Relaxed structures: Hg0.125Zn0.8125Mg0.0625Te/Al0.5Ga0.5Sb on GaSb(110)

Each layer is strained to the substrate's lattice, and an alloy is one quasirandom cell.

A superlattice of the two layers (Al16Ga16Hg4Mg2Sb32Te32Zn26), relaxed in r2SCAN:
128
Lattice="8.6394 0 0 0 12.218 0 0 0 34.97" pbc="T T T"
Hg 0.006 0.086 0.94
Te 6.483 4.527 1.109
Zn 4.342 6.11 1.055
Zn 8.621 6.116 1.063
Te 2.249 10.585 1.133
Te 6.411 10.568 1.117
Zn 4.341 12.204 1.068
Te 2.16 4.559 1.152
Te 4.311 1.446 3.295
Zn 2.168 2.98 3.309
Zn 6.459 2.979 3.274
Te 4.316 7.538 3.291
Te 0.008 7.552 3.294
Zn 6.475 9.05 3.271
Zn 2.168 9.053 3.279
Te 0.001 1.52 3.382
Te 6.471 4.607 5.336
Te 6.48 10.661 5.365
Zn 0.036 12.118 5.441
Zn 4.287 12.127 5.445
Te 2.177 4.489 5.471
Zn 0.039 6.034 5.453
Zn 4.287 6.044 5.451
Te 2.162 10.551 5.459
Te 0.098 1.423 7.575
Hg 6.444 3.011 7.631
Zn 2.17 9.036 7.646
Mg 6.473 9.075 7.618
Te 4.216 1.326 7.678
Zn 2.186 2.993 7.655
Te 0.06 7.468 7.674
Te 4.264 7.45 7.671
Te 2.158 4.459 9.868
Zn 0.03 6.022 9.888
Zn 4.287 6.021 9.898
Te 2.255 10.469 9.868
Te 6.374 10.556 9.923
Zn 4.286 12.129 9.909
Hg 0.029 12.153 9.938
Te 6.477 4.562 9.965
Te 4.293 1.449 12.059
Zn 2.165 3 12.064
Zn 6.433 2.995 12.083
Te 0.009 7.546 12.057
Te 4.305 7.522 12.082
Zn 2.166 9.046 12.069
Zn 6.468 9.042 12.058
Te 8.629 1.546 12.213
Te 6.477 10.653 14.146
Te 6.47 4.563 14.183
Zn 0.03 5.995 14.201
Zn 4.288 6 14.228
Te 2.16 10.57 14.221
Zn 4.29 12.126 14.214
Te 2.166 4.462 14.254
Zn 0.027 12.113 14.262
Te 0.07 1.399 16.44
Te 4.239 1.378 16.421
Te 0.077 7.526 16.391
Te 4.242 7.53 16.41
Mg 6.478 9.14 16.44
Zn 2.167 3.021 16.496
Zn 2.161 9.188 16.495
Hg 6.454 3.129 16.624
Sb 2.163 4.565 18.604
Sb 2.156 10.685 18.627
Al 0.017 0.022 18.708
Al 0.06 6.16 18.682
Al 4.265 6.161 18.696
Sb 6.484 10.747 18.67
Ga 4.304 12.197 18.728
Sb 6.482 4.74 18.786
Sb 0.013 1.61 20.838
Sb 4.31 1.599 20.826
Al 2.165 3.155 20.847
Sb -0.001 7.742 20.825
Sb 4.319 7.737 20.843
Ga 6.475 9.275 20.848
Al 6.478 3.129 20.886
Al 2.162 9.275 20.866
Ga 4.33 0.088 23.011
Ga 8.631 0.089 23.007
Sb 2.171 4.686 23.018
Ga 4.33 6.207 23.006
Al 8.634 6.211 23.006
Sb 2.161 10.798 23.04
Sb 6.481 10.769 23.031
Sb 6.472 4.663 23.056
Sb 4.328 1.606 25.187
Sb 8.63 1.622 25.162
Ga 6.472 3.142 25.211
Al 2.165 3.151 25.189
Sb 0.003 7.74 25.184
Sb 4.324 7.728 25.171
Ga 2.17 9.261 25.19
Ga 6.477 9.259 25.199
Al 0 0.086 27.327
Ga 4.325 0.08 27.353
Sb 2.161 4.666 27.377
Sb 6.482 4.66 27.375
Al 4.326 6.205 27.355
Al 8.638 6.211 27.363
Sb 2.17 10.774 27.36
Sb 6.475 10.768 27.372
Sb 0.004 1.592 29.512
Sb 4.32 1.581 29.541
Sb 4.328 7.74 29.53
Sb 8.63 7.735 29.546
Al 2.166 3.131 29.554
Al 6.477 3.126 29.551
Al 2.16 9.27 29.557
Ga 6.476 9.27 29.557
Ga 0 0.08 31.678
Ga 4.321 0.097 31.737
Sb 2.181 4.692 31.713
Sb 6.463 4.69 31.706
Al 0.002 6.219 31.733
Ga 4.323 6.227 31.688
Sb 6.476 10.778 31.737
Sb 2.165 10.78 31.755
Sb 0.004 1.693 33.752
Ga 6.432 3.1 33.805
Ga 2.18 9.151 33.843
Ga 6.465 9.152 33.825
Sb 4.321 1.544 33.946
Al 2.21 3.141 33.865
Sb 4.324 7.629 33.909
Sb 0.001 7.671 33.948
